Relaxed surfaces of Nb7O8 (Cmmm)

Miller indices refer to the conventional cell with roughly a = 4.2 Å, b = 21.2 Å, c = 4.2 Å. A slab's termination, or an adsorbate's site, needn't be the most stable one. Unless it was free, the lattice is the bulk crystal's, which may come from another functional.

A (010) slab with H added as an adsorbate (HNb14O16), relaxed in RPBE with the first 18 atoms held:
31
Lattice="4.2023 4.2568 0 -4.2023 4.2568 0 0 0 23.3533" pbc="T T F"
O 0 0 6.199
O -2.101 2.128 6.195
O 2.101 2.128 6.195
O 0 4.257 6.199
Nb 0 2.128 6.299
Nb 0 6.385 6.299
Nb 0 0 8.241
Nb -2.101 2.128 8.246
Nb 2.101 2.128 8.246
Nb 0 4.257 8.241
O -2.101 4.257 8.354
O 2.101 4.257 8.354
O 0 0 10.427
O -2.101 2.128 10.427
Nb 0 2.128 10.427
O 2.101 2.128 10.427
O 0 4.257 10.427
Nb 0 6.385 10.427
O -2.102 4.258 12.493
O 2.101 4.258 12.493
Nb 0 0.018 12.617
Nb -2.088 2.128 12.609
Nb 2.085 2.128 12.608
Nb 0 4.245 12.618
O 0 0.012 14.647
Nb 0 2.127 14.595
O -0.001 4.244 14.646
O -2.092 2.13 14.651
O 2.092 2.13 14.652
Nb 0 6.385 14.665
H 0.007 6.369 16.469

A (010) slab with H added as an adsorbate (HNb14O16), relaxed in RPBE with the first 18 atoms held:
31
Lattice="4.2023 4.2568 0 -4.2023 4.2568 0 0 0 23.3533" pbc="T T F"
O 0 0 6.199
O -2.101 2.128 6.195
O 2.101 2.128 6.195
O 0 4.257 6.199
Nb 0 2.128 6.299
Nb 0 6.385 6.299
Nb 0 0 8.241
Nb -2.101 2.128 8.246
Nb 2.101 2.128 8.246
Nb 0 4.257 8.241
O -2.101 4.257 8.354
O 2.101 4.257 8.354
O 0 0 10.427
O -2.101 2.128 10.427
Nb 0 2.128 10.427
O 2.101 2.128 10.427
O 0 4.257 10.427
Nb 0 6.385 10.427
O -2.106 4.257 12.497
O 2.11 4.257 12.491
Nb 4.197 4.257 12.548
Nb -2.105 2.139 12.602
Nb 0.005 4.257 12.566
Nb -2.105 6.375 12.602
Nb 0.021 2.244 14.535
Nb 0.021 6.27 14.535
O -2.092 2.123 14.674
O 0.02 4.257 14.693
O -2.092 6.391 14.674
O 4.032 4.257 14.828
H 3.08 4.257 15.063
